Relaxed point defects in TiNiP (Pnma)

Each is one defect in a periodic cell, named by the atoms that it adds and removes. Nearby atoms may have rearranged, and its site needn't be the most stable one. Unless it was free, the lattice is the bulk crystal's, which may come from another functional.

One interstitial He atom (HeNi8P8Ti8), relaxed in r2SCAN with the lattice free:
25
Lattice="12.1312 0 -0.0943 18.1968 3.5838 -0.1415 18.1431 0 6.8061" pbc="T T T"
Ni 20.312 2.691 0.237
Ni 26.378 2.684 0.19
P 16.518 2.618 0.645
P 22.584 2.758 0.598
Ti 12.412 0.896 0.979
Ti 18.327 0.896 1.024
He 11.047 0.896 2.009
Ti 15.273 0.896 2.119
Ti 21.236 0.896 2.072
P 31.665 2.696 2.339
P 25.599 2.68 2.387
Ni 29.401 2.566 2.799
Ni 23.335 2.809 2.846
Ni 19.028 0.896 3.727
Ni 25.079 0.896 3.681
P 16.727 0.896 4.231
P 22.784 0.896 4.165
Ti 27.077 2.659 4.441
Ti 33.142 2.717 4.394
Ti 36.192 2.681 5.412
Ti 30.127 2.694 5.459
P 31.928 0.896 5.745
P 25.848 0.896 5.858
Ni 22.047 0.896 6.247
Ni 28.158 0.896 6.33

One interstitial H atom (HNi24P24Ti24), relaxed in r2SCAN with the lattice free:
73
Lattice="6.0383 0 6.8832 6.0516 0 -6.8947 0 10.665 0" pbc="T T T"
Ti 6.184 0.893 -5.679
Ti 6.189 4.441 -5.679
Ti 6.184 7.99 -5.679
P 7.428 2.67 -4.287
P 7.428 6.213 -4.287
P 7.414 9.774 -4.277
Ni 5.152 2.665 -3.877
Ni 5.152 6.217 -3.877
Ni 5.139 9.774 -3.889
Ni 6.918 0.894 -3.013
Ni 6.922 4.441 -3.001
Ni 6.918 7.988 -3.013
P 4.648 0.884 -2.597
P 4.647 4.441 -2.593
P 4.648 7.998 -2.597
Ti 2.867 2.662 -2.224
Ti 8.914 2.674 -2.241
Ti 2.867 6.22 -2.224
Ti 8.914 6.208 -2.241
Ti 2.872 9.774 -2.206
Ti 8.906 9.774 -2.241
Ti 5.89 2.662 -1.201
Ti 5.89 6.22 -1.201
Ti 5.893 9.774 -1.186
P 7.696 0.912 -0.875
P 7.696 7.97 -0.875
P 1.623 0.892 -0.828
P 1.623 4.441 -0.834
P 7.671 4.441 -0.839
P 1.623 7.99 -0.828
Ni 3.92 0.883 -0.432
Ni 9.959 0.892 -0.45
Ni 3.906 4.441 -0.434
Ni 9.95 4.441 -0.44
Ni 3.92 7.999 -0.432
Ni 9.959 7.99 -0.45
Ni 2.121 2.668 0.449
Ni 2.121 6.214 0.449
Ni 8.166 2.668 0.453
Ni 8.166 6.214 0.453
Ni 2.074 9.774 0.456
H 6.517 9.774 0.5
Ni 8.197 9.774 0.461
P 4.405 2.662 0.847
P 10.443 2.664 0.844
P 4.405 6.22 0.847
P 10.443 6.219 0.844
P 10.448 9.774 0.834
P 4.308 9.774 0.869
Ti 6.189 0.874 1.201
Ti 6.187 4.441 1.21
Ti 6.189 8.008 1.201
Ti 3.148 0.892 2.245
Ti 9.205 0.885 2.242
Ti 3.16 4.441 2.238
Ti 9.209 4.441 2.24
Ti 3.148 7.99 2.245
Ti 9.205 7.997 2.242
P 7.425 2.662 2.605
P 7.425 6.22 2.605
P 7.435 9.774 2.677
Ni 5.143 2.665 3.001
Ni 5.143 6.217 3.001
Ni 5.141 9.774 2.996
Ni 6.921 0.901 3.899
Ni 6.923 4.441 3.886
Ni 6.921 7.981 3.899
P 4.642 0.887 4.284
P 4.646 4.441 4.288
P 4.642 7.995 4.284
Ti 5.876 2.668 5.686
Ti 5.876 6.215 5.686
Ti 5.878 9.774 5.681

One interstitial B atom (BNi24P24Ti24), relaxed in r2SCAN with the lattice free:
73
Lattice="6.0458 0 6.8655 6.0548 0 -6.8732 0 10.7573 0" pbc="T T T"
Ti 6.202 0.898 -5.672
Ti 6.202 4.475 -5.672
Ti 6.193 8.065 -5.676
P 7.441 2.687 -4.286
P 7.407 6.237 -4.307
P 7.407 9.893 -4.307
Ni 5.166 2.687 -3.869
Ni 5.146 6.264 -3.893
Ni 5.146 9.866 -3.893
Ni 6.911 0.93 -2.991
Ni 6.911 4.443 -2.991
Ni 6.953 8.065 -2.971
P 4.653 0.889 -2.6
P 4.653 4.484 -2.6
P 4.669 8.065 -2.609
Ti 8.91 6.017 -2.252
B 8.872 8.065 -2.343
Ti 8.91 10.114 -2.252
Ti 2.888 2.687 -2.218
Ti 8.928 2.687 -2.228
Ti 2.896 6.275 -2.224
Ti 2.896 9.855 -2.224
Ti 5.88 2.687 -1.204
Ti 5.889 6.267 -1.195
Ti 5.889 9.864 -1.195
P 1.645 0.893 -0.833
P 7.654 0.931 -0.797
P 7.654 4.442 -0.797
P 1.645 4.481 -0.833
P 1.644 8.065 -0.829
P 7.677 8.065 -0.795
Ni 9.969 8.065 -0.542
Ni 3.914 0.89 -0.433
Ni 9.989 0.922 -0.434
Ni 3.914 4.483 -0.433
Ni 9.989 4.451 -0.434
Ni 3.921 8.065 -0.43
Ni 2.14 2.687 0.428
Ni 2.145 6.27 0.432
Ni 8.163 6.259 0.437
Ni 2.145 9.861 0.432
Ni 8.163 9.871 0.437
Ni 8.181 2.687 0.463
P 4.414 2.687 0.825
P 10.471 2.687 0.842
P 4.408 6.278 0.849
P 10.457 6.278 0.801
P 4.408 9.853 0.849
P 10.457 9.852 0.801
Ti 6.182 0.894 1.229
Ti 6.182 4.48 1.229
Ti 6.192 8.065 1.233
Ti 3.162 0.912 2.216
Ti 9.224 0.889 2.218
Ti 3.162 4.462 2.215
Ti 9.224 4.484 2.218
Ti 9.235 8.065 2.203
Ti 3.142 8.065 2.303
P 7.453 2.687 2.605
P 7.449 6.266 2.599
P 7.449 9.865 2.599
Ni 5.156 2.687 2.974
Ni 5.156 6.26 3.005
Ni 5.156 9.871 3.005
Ni 6.97 0.898 3.877
Ni 6.97 4.475 3.877
Ni 7.015 8.065 3.867
P 4.757 8.065 4.236
P 4.704 0.936 4.259
P 4.704 4.437 4.259
Ti 5.913 2.687 5.662
Ti 5.922 6.257 5.651
Ti 5.922 9.874 5.651

One interstitial F atom (FNi24P24Ti24), relaxed in r2SCAN with the lattice free:
73
Lattice="6.1002 0.0002 6.9151 6.0803 -0.0001 -6.8976 0 10.6893 0.0003" pbc="T T T"
Ti 6.19 0.906 -5.704
Ti 6.22 4.451 -5.696
Ti 6.189 7.997 -5.704
P 7.458 2.685 -4.298
P 7.457 6.217 -4.298
P 7.175 9.796 -4.34
Ni 5.174 2.683 -3.899
Ni 5.174 6.219 -3.899
Ni 5.008 9.796 -3.934
Ni 7.018 0.886 -3.017
Ni 6.981 4.451 -3.004
Ni 7.017 8.017 -3.017
P 4.68 0.902 -2.62
P 4.679 4.451 -2.613
P 4.68 8.001 -2.62
Ti 2.882 2.679 -2.25
Ti 2.882 6.223 -2.25
Ti 8.979 2.666 -2.25
Ti 8.979 6.236 -2.249
Ti 2.895 9.796 -2.211
Ti 8.923 9.796 -2.098
Ti 5.959 9.796 -1.276
Ti 5.934 2.661 -1.22
Ti 5.934 6.241 -1.22
P 7.721 4.451 -0.85
P 1.635 0.889 -0.829
P 7.72 0.901 -0.823
P 1.651 4.451 -0.848
P 1.635 8.014 -0.829
P 7.719 8.001 -0.823
Ni 3.917 0.924 -0.458
Ni 3.953 4.451 -0.46
Ni 3.917 7.979 -0.458
Ni 10.011 0.912 -0.416
Ni 10.004 4.451 -0.437
Ni 10.01 7.991 -0.416
Ni 2.123 2.677 0.438
Ni 8.229 2.683 0.438
Ni 2.123 6.226 0.438
Ni 8.228 6.219 0.438
Ni 2.138 9.796 0.474
Ni 8.203 9.796 0.488
P 4.511 9.796 0.673
P 4.442 2.688 0.839
P 4.442 6.214 0.839
P 10.49 9.796 0.805
P 10.52 2.692 0.856
P 10.52 6.211 0.856
Ti 6.223 0.897 1.216
Ti 6.242 4.451 1.204
Ti 6.223 8.006 1.216
Ti 9.276 0.929 2.239
Ti 3.187 1.015 2.235
Ti 3.195 4.451 2.24
Ti 3.186 7.885 2.234
Ti 9.276 7.974 2.239
Ti 9.279 4.452 2.256
P 7.484 2.68 2.604
P 7.484 6.223 2.604
P 7.59 9.796 2.635
F 3.431 9.794 2.94
Ni 5.205 2.702 3.003
Ni 5.205 6.201 3.003
Ni 5.527 9.796 3.059
Ni 7.037 0.92 3.92
Ni 6.987 4.452 3.902
Ni 7.038 7.983 3.92
P 4.688 4.452 4.306
P 4.761 0.951 4.35
P 4.762 7.951 4.351
Ti 5.941 2.694 5.713
Ti 5.941 6.208 5.714
Ti 5.939 9.796 5.692

One interstitial N atom (NNi24P24Ti24), relaxed in r2SCAN with the lattice free:
73
Lattice="6.0792 0 6.9283 6.0605 0 -6.9121 0 10.6696 0" pbc="T T T"
Ti 6.216 0.87 -5.687
Ti 6.213 4.458 -5.712
Ti 6.213 7.952 -5.712
P 7.43 2.687 -4.323
P 7.475 6.205 -4.302
P 7.43 9.723 -4.323
Ni 5.171 2.663 -3.894
Ni 5.189 6.205 -3.886
Ni 5.171 9.747 -3.894
Ni 6.856 0.87 -3.05
Ni 6.978 4.439 -3.002
Ni 6.978 7.971 -3.002
P 4.65 0.87 -2.624
P 4.683 4.43 -2.605
P 4.683 7.98 -2.605
Ti 8.937 2.599 -2.272
Ti 2.894 6.205 -2.259
Ti 8.937 9.811 -2.272
Ti 2.883 2.659 -2.244
Ti 8.961 6.205 -2.249
Ti 2.883 9.75 -2.244
Ti 5.937 2.648 -1.215
Ti 5.932 6.205 -1.199
Ti 5.937 9.762 -1.215
P 1.665 4.461 -0.861
P 1.665 7.949 -0.861
P 1.667 0.87 -0.819
P 7.706 0.87 -0.8
P 7.71 4.433 -0.843
P 7.71 7.977 -0.843
Ni 3.96 0.87 -0.476
Ni 9.982 4.425 -0.459
Ni 9.982 7.985 -0.459
Ni 3.952 4.435 -0.447
Ni 3.952 7.975 -0.447
Ni 10.031 0.87 -0.298
Ni 2.128 2.693 0.415
Ni 8.23 6.205 0.447
Ni 2.128 9.717 0.415
Ni 8.225 2.662 0.455
Ni 2.163 6.205 0.455
Ni 8.225 9.748 0.455
P 4.451 2.656 0.842
P 4.451 9.754 0.842
P 10.511 2.679 0.883
P 4.443 6.205 0.855
P 10.499 6.205 0.855
P 10.511 9.731 0.883
Ti 6.235 0.87 1.206
Ti 6.238 4.438 1.206
Ti 6.238 7.972 1.206
Ti 3.059 0.87 2.015
Ti 3.207 4.422 2.247
Ti 3.207 7.988 2.247
Ti 9.262 0.87 2.271
Ti 9.284 4.444 2.262
Ti 9.284 7.966 2.262
P 7.496 2.657 2.618
P 7.478 6.205 2.609
P 7.496 9.753 2.618
Ni 5.26 2.691 3.001
Ni 5.19 6.205 3.024
Ni 5.26 9.719 3.001
N 3.486 0.87 3.815
Ni 6.992 0.87 3.906
Ni 6.997 4.446 3.902
Ni 6.997 7.964 3.902
P 4.688 4.421 4.301
P 4.688 7.989 4.301
P 4.945 0.87 4.602
Ti 5.935 6.205 5.713
Ti 5.949 2.725 5.758
Ti 5.949 9.685 5.758

One interstitial O atom (Ni24OP24Ti24), relaxed in r2SCAN with the lattice free:
73
Lattice="6.0805 0 6.9269 6.062 0 -6.9108 0 10.6787 0" pbc="T T T"
Ti 6.2 0.915 -5.734
Ti 6.2 4.419 -5.734
Ti 6.226 8.006 -5.701
P 7.382 6.15 -4.403
P 7.382 9.863 -4.403
P 7.452 2.667 -4.309
Ni 5.169 2.667 -3.905
Ni 5.15 6.205 -3.914
Ni 5.15 9.808 -3.914
Ni 6.951 0.907 -2.998
Ni 6.951 4.427 -2.998
Ni 6.804 8.006 -2.933
O 8.766 8.006 -2.932
P 4.681 0.894 -2.601
P 4.681 4.44 -2.601
P 4.648 8.006 -2.627
Ti 2.885 2.667 -2.256
Ti 8.911 6.187 -2.262
Ti 8.911 9.825 -2.262
Ti 8.938 2.667 -2.242
Ti 2.911 6.198 -2.241
Ti 2.911 9.814 -2.241
Ti 5.906 2.667 -1.196
Ti 5.92 6.205 -1.183
Ti 5.92 9.808 -1.183
P 1.639 0.909 -0.867
P 1.639 4.425 -0.867
P 7.701 0.9 -0.829
P 7.701 4.434 -0.829
P 1.68 8.006 -0.809
P 7.641 8.006 -0.624
Ni 10 0.884 -0.459
Ni 10 4.45 -0.459
Ni 3.969 8.006 -0.463
Ni 10.021 8.006 -0.454
Ni 3.924 0.904 -0.43
Ni 3.924 4.43 -0.43
Ni 2.154 2.667 0.439
Ni 2.166 6.197 0.393
Ni 2.166 9.816 0.393
Ni 8.194 2.667 0.466
Ni 8.227 6.187 0.481
Ni 8.227 9.826 0.481
P 10.479 2.667 0.845
P 10.503 6.222 0.846
P 10.503 9.79 0.846
P 4.433 2.667 0.862
P 4.433 6.212 0.851
P 4.433 9.801 0.851
Ti 6.214 0.878 1.234
Ti 6.214 4.456 1.234
Ti 6.195 8.006 1.308
Ti 3.163 8.006 2.157
Ti 9.275 8.006 2.241
Ti 3.176 0.884 2.255
Ti 9.267 0.897 2.261
Ti 9.267 4.437 2.261
Ti 3.176 4.45 2.255
P 7.469 2.667 2.622
P 7.478 6.215 2.638
P 7.478 9.797 2.638
Ni 5.174 2.667 3.02
Ni 5.136 6.225 3.038
Ni 5.136 9.787 3.038
Ni 6.969 0.897 3.908
Ni 6.969 4.437 3.908
Ni 7.158 8.006 3.96
P 4.676 0.898 4.304
P 4.676 4.436 4.304
P 4.983 8.006 4.34
Ti 5.919 2.667 5.703
Ti 5.949 6.217 5.716
Ti 5.949 9.795 5.716

One interstitial C atom (CNi24P24Ti24), relaxed in r2SCAN with the lattice free:
73
Lattice="6.0728 0 7.0118 6.0083 0 -6.9565 0 10.6356 0" pbc="T T T"
Ti 6.158 0.908 -5.711
Ti 6.181 4.437 -5.733
Ti 6.158 7.966 -5.711
P 7.456 2.668 -4.318
P 7.456 6.206 -4.318
P 7.392 9.755 -4.3
Ni 5.143 2.698 -3.93
Ni 5.143 6.176 -3.93
Ni 5.115 9.755 -3.943
Ni 6.966 0.928 -3.043
Ni 6.915 4.437 -3.018
Ni 6.966 7.946 -3.043
P 4.646 0.928 -2.693
P 4.646 7.946 -2.693
P 4.639 4.437 -2.611
Ti 2.823 2.699 -2.3
Ti 2.823 6.175 -2.3
Ti 8.887 2.681 -2.207
Ti 8.887 6.193 -2.207
Ti 2.877 9.755 -2.249
Ti 8.872 9.755 -2.165
Ti 5.948 9.755 -1.383
Ti 5.878 2.681 -1.213
Ti 5.878 6.193 -1.213
P 1.602 0.926 -0.854
P 1.637 4.437 -0.85
P 1.602 7.948 -0.854
P 7.635 0.898 -0.8
P 7.658 4.437 -0.819
P 7.635 7.975 -0.8
Ni 3.87 1.035 -0.569
Ni 3.87 7.838 -0.569
Ni 3.889 4.437 -0.425
Ni 9.944 4.437 -0.395
Ni 9.909 0.9 -0.346
Ni 9.909 7.974 -0.346
P 4.267 9.755 0.229
Ni 2.043 9.755 0.441
Ni 2.155 2.67 0.489
Ni 8.139 2.651 0.496
Ni 2.155 6.204 0.489
Ni 8.139 6.223 0.496
Ni 8.151 9.755 0.505
P 4.427 2.644 0.897
P 10.445 2.68 0.918
P 4.427 6.23 0.897
P 10.445 6.194 0.918
P 10.431 9.755 0.929
Ti 6.18 4.437 1.245
Ti 6.056 0.712 1.255
Ti 6.056 8.162 1.255
C 4.638 9.755 1.9
Ti 3.307 0.714 2.282
Ti 9.218 0.917 2.312
Ti 3.206 4.437 2.296
Ti 9.205 4.437 2.313
Ti 9.219 7.957 2.312
Ti 3.307 8.16 2.282
P 7.415 2.655 2.645
P 7.415 6.219 2.645
P 7.502 9.755 2.713
Ni 5.167 2.637 3.071
Ni 5.167 6.237 3.071
Ni 5.368 9.755 3.537
Ni 6.973 0.928 4.004
Ni 6.914 4.437 3.953
Ni 6.973 7.946 4.004
P 4.671 4.437 4.372
P 4.663 0.951 4.492
P 4.663 7.923 4.492
Ti 5.914 2.697 5.822
Ti 5.914 6.176 5.822
Ti 5.926 9.755 5.915

One interstitial S atom (Ni24P24STi24), relaxed in r2SCAN with the lattice free:
73
Lattice="6.0792 0 6.878 6.1585 0 -6.9463 0 10.7312 0" pbc="T T T"
Ti 6.29 0.902 -5.77
Ti 6.29 4.467 -5.77
Ti 6.291 8.05 -5.765
P 7.517 2.684 -4.393
P 7.51 6.246 -4.362
P 7.51 9.853 -4.362
Ni 5.219 2.684 -3.953
Ni 5.242 6.257 -3.928
Ni 5.242 9.842 -3.928
Ni 6.95 0.945 -3.099
Ni 6.95 4.423 -3.099
Ni 7.011 8.05 -3.034
P 4.706 0.919 -2.645
P 4.706 4.449 -2.645
P 4.743 8.05 -2.619
Ti 2.89 2.684 -2.272
Ti 9.007 2.684 -2.312
Ti 8.888 5.996 -2.308
S 9.861 8.05 -2.307
Ti 8.888 10.104 -2.308
Ti 2.98 6.213 -2.227
Ti 2.98 9.886 -2.227
Ti 5.936 2.684 -1.25
Ti 5.951 6.202 -1.25
Ti 5.951 9.898 -1.25
P 1.626 0.885 -0.873
P 7.735 0.946 -0.869
P 7.735 4.422 -0.869
P 1.626 4.483 -0.873
P 1.708 8.05 -0.785
P 7.621 8.05 -0.806
Ni 3.925 0.943 -0.472
Ni 10.094 0.904 -0.503
Ni 3.925 4.426 -0.472
Ni 10.094 4.465 -0.503
Ni 3.999 8.05 -0.439
Ni 9.972 8.05 -0.251
Ni 2.131 2.684 0.389
Ni 8.267 2.684 0.408
Ni 8.251 6.247 0.387
Ni 2.138 6.253 0.447
Ni 2.138 9.847 0.447
Ni 8.251 9.852 0.386
P 4.438 6.214 0.747
P 4.438 9.885 0.747
P 4.434 2.684 0.822
P 10.568 2.684 0.764
P 10.584 6.224 0.801
P 10.584 9.876 0.801
Ti 6.248 0.931 1.147
Ti 6.248 4.437 1.147
Ti 6.243 8.05 1.253
Ti 3.146 0.926 2.214
Ti 9.319 0.918 2.182
Ti 3.146 4.443 2.214
Ti 9.319 4.451 2.182
Ti 9.357 8.05 2.225
Ti 3.216 8.05 2.272
P 7.58 6.216 2.544
P 7.58 9.883 2.544
P 7.496 2.684 2.564
Ni 5.184 6.042 2.854
Ni 5.184 10.057 2.854
Ni 5.177 2.684 2.98
P 5.439 8.05 3.586
Ni 6.994 0.899 3.837
Ni 6.994 4.47 3.837
Ni 7.46 8.05 3.925
P 4.676 0.92 4.283
P 4.676 4.448 4.283
Ti 5.915 2.684 5.65
Ti 5.919 6.313 5.605
Ti 5.919 9.787 5.605
